Relaxed structures from a DFT study of CH3C(CH)NCHCH adsorbed on Ni/Si-terminated NiSi(010) (axes b < a < c)

They can include metastable forms and reference structures, such as a clean host or a free molecule. Learned potentials proposed many of the starting structures, and made any amorphous part.

A slab (C5H6NNi40Si40), relaxed in rev-vdW-DF2 with the first 32 atoms held:
92
Lattice="11.2008 0 0 -5.6004 10.3126 0 0 0 25" pbc="T T F"
Ni 1.742 0.04 6
Ni 7.342 0.04 6
Si -0.473 0.931 6
Si 5.128 0.931 6
Ni 1.058 2.618 6
Ni 6.659 2.618 6
Si 3.273 3.509 6
Si 8.873 3.509 6
Ni 1.742 5.196 6
Ni 7.343 5.196 6
Si -0.473 6.087 6
Si 5.128 6.087 6
Ni 1.058 7.774 6
Ni 6.659 7.774 6
Si -2.328 8.666 6
Si 3.273 8.666 6
Si 2.328 1.647 7.682
Si 7.928 1.647 7.682
Ni -1.058 2.538 7.682
Ni 4.542 2.538 7.682
Si 0.473 4.225 7.682
Si 6.073 4.225 7.682
Ni -1.742 5.117 7.682
Ni 3.858 5.117 7.682
Si -3.273 6.803 7.682
Si 2.328 6.803 7.682
Ni -1.058 7.695 7.682
Ni 4.542 7.695 7.682
Si 0.473 9.382 7.682
Si 6.073 9.382 7.682
Ni -1.742 10.273 7.682
Ni 3.858 10.273 7.682
Ni 7.352 0.059 9.347
Si -0.467 0.936 9.343
Si 5.152 0.952 9.337
Ni 1.042 2.636 9.34
Si 3.24 3.516 9.334
Si 5.15 6.093 9.322
Ni 6.67 7.78 9.343
Si 3.249 8.68 9.326
Ni 1.745 0.053 9.383
Ni 6.678 2.641 9.396
Si 8.885 3.51 9.357
Ni 1.714 5.198 9.405
Ni 7.36 5.197 9.354
Si -0.476 6.072 9.364
Ni 1.036 7.778 9.352
Si -2.319 8.665 9.37
Si 2.337 1.711 11.035
Ni -1.066 2.516 11.047
Ni 4.521 2.563 11.001
Si 6.019 4.271 11.012
Ni 3.856 5.139 10.976
Si -3.239 6.771 11.021
Si 2.346 6.828 11.006
Ni 4.519 7.692 10.961
Si 0.445 9.376 11.01
Si 6.026 9.362 10.998
Ni -1.716 10.306 10.992
Ni 3.87 10.264 11.04
Si 7.962 1.628 11.058
Si 0.465 4.17 11.135
Ni -1.705 5.091 11.07
Ni -1.063 7.665 11.073
Ni 1.765 0.051 12.416
Ni 7.339 0.038 12.547
Ni 6.64 2.684 12.496
Ni 1.084 7.825 12.539
Ni 6.645 7.797 12.51
Si -0.372 0.915 12.618
Si 5.236 0.922 12.619
Ni 1.754 5.285 12.551
Ni 7.269 5.255 12.551
Si -2.419 8.664 12.6
Ni 1.15 2.63 12.734
Si 8.772 3.518 12.659
Si 3.223 3.555 12.652
Si 5.125 6.102 12.684
Si 3.22 8.614 12.674
Si -0.424 6.121 12.773
C -0.157 1.642 14.302
N -1.62 3.625 14.278
C -1.375 6.007 14.404
C -0.655 2.837 14.804
H 0.516 1.114 14.985
C -1.857 4.875 14.958
H -1.543 6.941 14.953
H -0.242 3.203 15.753
H 7.568 4.337 16.02
C 8.556 4.779 16.227
H -2.784 5.768 16.682
H -2.147 4.12 16.956

A slab (C5H6NNi40Si40), relaxed in rev-vdW-DF2 with the first 32 atoms held:
92
Lattice="11.2008 0 0 -5.6004 10.3126 0 0 0 25" pbc="T T F"
Ni 1.742 0.04 6
Ni 7.342 0.04 6
Si -0.473 0.931 6
Si 5.128 0.931 6
Ni 1.058 2.618 6
Ni 6.659 2.618 6
Si 3.273 3.509 6
Si 8.873 3.509 6
Ni 1.742 5.196 6
Ni 7.343 5.196 6
Si -0.473 6.087 6
Si 5.128 6.087 6
Ni 1.058 7.774 6
Ni 6.659 7.774 6
Si -2.328 8.666 6
Si 3.273 8.666 6
Si 2.328 1.647 7.682
Si 7.928 1.647 7.682
Ni -1.058 2.538 7.682
Ni 4.542 2.538 7.682
Si 0.473 4.225 7.682
Si 6.073 4.225 7.682
Ni -1.742 5.117 7.682
Ni 3.858 5.117 7.682
Si -3.273 6.803 7.682
Si 2.328 6.803 7.682
Ni -1.058 7.695 7.682
Ni 4.542 7.695 7.682
Si 0.473 9.382 7.682
Si 6.073 9.382 7.682
Ni -1.742 10.273 7.682
Ni 3.858 10.273 7.682
Si -0.447 0.93 9.338
Si 5.143 0.934 9.344
Si 8.836 3.514 9.321
Si -0.425 6.101 9.301
Ni 1.075 7.798 9.347
Si -2.349 8.68 9.322
Ni 7.348 0.04 9.384
Ni 1.745 0.052 9.351
Ni 1.085 2.627 9.391
Ni 6.645 2.635 9.363
Si 3.286 3.513 9.364
Ni 1.77 5.206 9.353
Ni 7.312 5.21 9.376
Si 5.096 6.098 9.374
Ni 6.632 7.783 9.355
Si 3.288 8.653 9.379
Ni -1.729 5.136 10.916
Ni -1.063 7.69 10.944
Si 7.988 1.66 11
Ni -1.059 2.543 10.96
Si 0.42 4.262 10.981
Si -3.236 6.825 10.976
Si 2.328 6.798 11.047
Si 0.428 9.389 11.042
Si 6.04 9.367 11.027
Ni -1.713 10.257 11.011
Ni 3.878 10.268 11.018
Si 2.386 1.627 11.061
Ni 4.536 2.528 11.054
Si 6.01 4.245 11.06
Ni 3.863 5.114 11.094
Ni 4.506 7.672 11.131
Ni 1.741 0.039 12.542
Ni 7.322 0.113 12.502
Ni 1.04 2.682 12.469
Ni 6.748 2.685 12.503
Ni 1.655 5.234 12.53
Ni 7.383 5.254 12.473
Ni 6.687 7.788 12.516
Si -0.374 0.931 12.628
Si 8.872 3.547 12.628
Ni 1.006 7.803 12.552
Si -2.398 8.6 12.615
Si 5.182 1.003 12.706
Si 3.194 3.527 12.684
Si -0.483 6.064 12.656
Si 3.13 8.677 12.668
Si 5.192 6.067 12.789
C 4.348 1.044 14.373
N 3.891 3.416 14.353
C 4.551 5.761 14.511
H 4.309 0.115 14.951
C 3.935 2.171 15.019
C 4.124 4.591 15.058
H 4.665 6.593 15.215
H 3.966 4.528 16.139
C 3.483 2.135 16.454
H 2.524 2.663 16.58
H 3.36 1.095 16.775
H 4.215 2.607 17.129

A slab (C5H6NNi40Si40), relaxed in rev-vdW-DF2 with the first 32 atoms held:
92
Lattice="11.2008 0 0 -5.6004 10.3126 0 0 0 25" pbc="T T F"
Ni 1.742 0.04 6
Ni 7.342 0.04 6
Si -0.473 0.931 6
Si 5.128 0.931 6
Ni 1.058 2.618 6
Ni 6.659 2.618 6
Si 3.273 3.509 6
Si 8.873 3.509 6
Ni 1.742 5.196 6
Ni 7.343 5.196 6
Si -0.473 6.087 6
Si 5.128 6.087 6
Ni 1.058 7.774 6
Ni 6.659 7.774 6
Si -2.328 8.666 6
Si 3.273 8.666 6
Si 2.328 1.647 7.682
Si 7.928 1.647 7.682
Ni -1.058 2.538 7.682
Ni 4.542 2.538 7.682
Si 0.473 4.225 7.682
Si 6.073 4.225 7.682
Ni -1.742 5.117 7.682
Ni 3.858 5.117 7.682
Si -3.273 6.803 7.682
Si 2.328 6.803 7.682
Ni -1.058 7.695 7.682
Ni 4.542 7.695 7.682
Si 0.473 9.382 7.682
Si 6.073 9.382 7.682
Ni -1.742 10.273 7.682
Ni 3.858 10.273 7.682
Ni 7.331 0.059 9.346
Si -0.45 0.946 9.324
Si 3.247 3.508 9.34
Si 8.863 3.511 9.346
Si 5.165 6.098 9.322
Si 3.23 8.677 9.305
Ni 1.77 0.044 9.356
Si 5.117 0.919 9.376
Ni 1.055 2.634 9.353
Ni 6.657 2.623 9.383
Ni 1.716 5.201 9.395
Ni 7.356 5.208 9.362
Si -0.484 6.089 9.365
Ni 1.033 7.786 9.35
Ni 6.69 7.794 9.377
Si -2.297 8.674 9.372
Ni 4.528 7.713 10.927
Ni 3.864 10.27 10.95
Si 2.359 1.629 11.029
Si 7.969 1.651 11.042
Ni -1.087 2.517 11.019
Ni 4.52 2.532 11.014
Si 6.007 4.241 10.994
Ni 3.856 5.131 10.961
Si 2.373 6.846 10.988
Si 0.473 9.374 11.041
Si 6.035 9.406 10.981
Si 0.411 4.203 11.062
Ni -1.735 5.105 11.06
Si -3.21 6.822 11.058
Ni -1.061 7.69 11.085
Ni -1.706 10.25 11.126
Ni 1.716 0.05 12.523
Ni 1.059 2.616 12.541
Ni 6.671 2.693 12.492
Ni 1.751 5.26 12.471
Ni 7.253 5.259 12.496
Ni 1.142 7.822 12.541
Ni 6.628 7.836 12.478
Ni 7.388 0.066 12.556
Si -0.406 0.866 12.628
Si 3.17 3.509 12.629
Si 5.137 6.126 12.622
Si 5.265 0.948 12.655
Si 8.812 3.569 12.703
Si -0.402 6.117 12.687
Si 3.284 8.646 12.673
Si -2.384 8.64 12.793
C -1.647 3.66 14.408
N -1.093 6.042 14.361
C -1.636 8.389 14.485
C -1.263 4.819 15.008
H 9.496 2.781 15.057
C -1.207 7.244 15.087
H -1.647 9.281 15.123
H -1.07 4.832 16.084
C -0.843 7.217 16.547
H 0.126 6.717 16.709
H -0.78 8.242 16.929
H -1.597 6.684 17.148

A slab (C5H6NNi40Si40), relaxed in rev-vdW-DF2 with the first 32 atoms held:
92
Lattice="11.2008 0 0 -5.6004 10.3126 0 0 0 25" pbc="T T F"
Ni 1.742 0.04 6
Ni 7.342 0.04 6
Si -0.473 0.931 6
Si 5.128 0.931 6
Ni 1.058 2.618 6
Ni 6.659 2.618 6
Si 3.273 3.509 6
Si 8.873 3.509 6
Ni 1.742 5.196 6
Ni 7.343 5.196 6
Si -0.473 6.087 6
Si 5.128 6.087 6
Ni 1.058 7.774 6
Ni 6.659 7.774 6
Si -2.328 8.666 6
Si 3.273 8.666 6
Si 2.328 1.647 7.682
Si 7.928 1.647 7.682
Ni -1.058 2.538 7.682
Ni 4.542 2.538 7.682
Si 0.473 4.225 7.682
Si 6.073 4.225 7.682
Ni -1.742 5.117 7.682
Ni 3.858 5.117 7.682
Si -3.273 6.803 7.682
Si 2.328 6.803 7.682
Ni -1.058 7.695 7.682
Ni 4.542 7.695 7.682
Si 0.473 9.382 7.682
Si 6.073 9.382 7.682
Ni -1.742 10.273 7.682
Ni 3.858 10.273 7.682
Si 5.165 0.941 9.322
Si 3.231 3.52 9.305
Ni 1.73 5.215 9.346
Si 5.151 6.103 9.324
Si -2.354 8.664 9.34
Si 3.263 8.667 9.346
Ni 1.717 0.045 9.395
Ni 7.357 0.052 9.362
Si -0.483 0.933 9.364
Ni 1.033 2.63 9.35
Ni 6.69 2.638 9.377
Si 8.904 3.518 9.372
Ni 7.371 5.201 9.356
Si -0.484 6.076 9.376
Ni 1.056 7.779 9.383
Ni 6.656 7.79 9.353
Ni 4.528 2.557 10.928
Ni 3.864 5.114 10.949
Si 2.373 1.69 10.988
Si 0.473 4.218 11.041
Si 6.035 4.25 10.981
Si -3.242 6.785 11.029
Si 2.369 6.807 11.042
Ni -1.08 7.688 11.014
Ni 4.513 7.673 11.019
Si 0.407 9.397 10.994
Ni -1.745 10.287 10.961
Si 7.991 1.666 11.058
Ni -1.061 2.534 11.085
Ni -1.706 5.094 11.125
Si 6.011 9.359 11.062
Ni 3.866 10.261 11.059
Ni 1.751 0.103 12.471
Ni 7.254 0.103 12.495
Ni 1.142 2.666 12.54
Ni 6.628 2.68 12.478
Ni 7.317 5.206 12.524
Ni 1.071 7.849 12.493
Ni 6.659 7.772 12.541
Si 5.138 0.97 12.621
Ni 1.787 5.223 12.556
Si 5.194 6.022 12.628
Si -2.43 8.665 12.629
Si -0.401 0.961 12.685
Si 3.285 3.49 12.673
Si -0.335 6.104 12.655
Si 3.213 8.726 12.704
Si 8.817 3.484 12.793
N 10.108 0.886 14.36
C 3.956 8.817 14.407
C -1.635 3.234 14.485
C 4.34 9.976 15.007
C 9.997 2.088 15.086
H -1.644 4.125 15.122
H 3.9 7.937 15.057
H 4.535 9.988 16.083
C -0.835 2.062 16.545
H 0.135 1.566 16.703
H -0.774 3.088 16.926
H 9.615 1.527 17.148

A slab (C5H6NNi40Si40), relaxed in rev-vdW-DF2 with the first 32 atoms held:
92
Lattice="11.2008 0 0 -5.6004 10.3126 0 0 0 25" pbc="T T F"
Ni 1.742 0.04 6
Ni 7.342 0.04 6
Si -0.473 0.931 6
Si 5.128 0.931 6
Ni 1.058 2.618 6
Ni 6.659 2.618 6
Si 3.273 3.509 6
Si 8.873 3.509 6
Ni 1.742 5.196 6
Ni 7.343 5.196 6
Si -0.473 6.087 6
Si 5.128 6.087 6
Ni 1.058 7.774 6
Ni 6.659 7.774 6
Si -2.328 8.666 6
Si 3.273 8.666 6
Si 2.328 1.647 7.682
Si 7.928 1.647 7.682
Ni -1.058 2.538 7.682
Ni 4.542 2.538 7.682
Si 0.473 4.225 7.682
Si 6.073 4.225 7.682
Ni -1.742 5.117 7.682
Ni 3.858 5.117 7.682
Si -3.273 6.803 7.682
Si 2.328 6.803 7.682
Ni -1.058 7.695 7.682
Ni 4.542 7.695 7.682
Si 0.473 9.382 7.682
Si 6.073 9.382 7.682
Ni -1.742 10.273 7.682
Ni 3.858 10.273 7.682
Si -0.448 0.921 9.345
Ni 6.641 2.618 9.327
Si 3.261 3.485 9.335
Si 8.836 3.554 9.322
Ni 1.756 5.211 9.328
Si 5.148 6.08 9.318
Ni 6.659 7.786 9.347
Si 3.258 8.647 9.341
Ni 1.749 0.036 9.356
Ni 7.348 0.034 9.362
Si 5.125 0.93 9.355
Ni 1.065 2.638 9.386
Ni 7.332 5.238 9.41
Si -0.463 6.123 9.353
Ni 1.073 7.789 9.422
Si -2.326 8.672 9.357
Ni -1.072 2.593 10.912
Si 2.353 1.615 11.029
Si 7.97 1.643 10.989
Si 6.067 4.133 11.018
Si 0.457 4.319 11.019
Ni 3.863 5.059 10.972
Ni -1.718 5.193 11.025
Ni 4.527 7.637 10.983
Si 6.051 9.333 11.032
Ni 3.881 10.243 11.002
Ni 4.517 2.508 11.078
Si 2.367 6.744 11.105
Si -3.311 6.905 11.115
Ni -1.099 7.75 11.086
Si 0.472 9.399 11.062
Ni -1.72 10.272 11.057
Ni 1.006 2.665 12.414
Ni 7.388 5.197 12.445
Si 5.272 5.954 12.513
Ni 1.652 0.111 12.56
Ni 7.415 0.08 12.559
Si -0.489 1.017 12.577
Ni 6.72 2.611 12.566
Si 3.15 3.508 12.649
Si 8.839 3.468 12.614
Ni 1.168 7.866 12.583
Si 5.266 0.886 12.698
Ni 1.671 5.23 12.712
Si -0.373 6.169 12.655
Si -2.486 8.712 12.732
Ni 6.501 7.871 12.813
Si 3.38 8.714 12.751
C 4.776 8.533 14.071
N 4.613 6.102 14.152
C 2.959 4.36 14.29
C 5.239 7.326 14.58
H 5.118 9.43 14.598
C 3.599 5.495 14.807
H 2.267 3.879 14.99
H 5.897 7.266 15.454
C 3.212 6.058 16.145
H 3.023 7.14 16.076
H 2.313 5.563 16.526
H 4.03 5.914 16.87
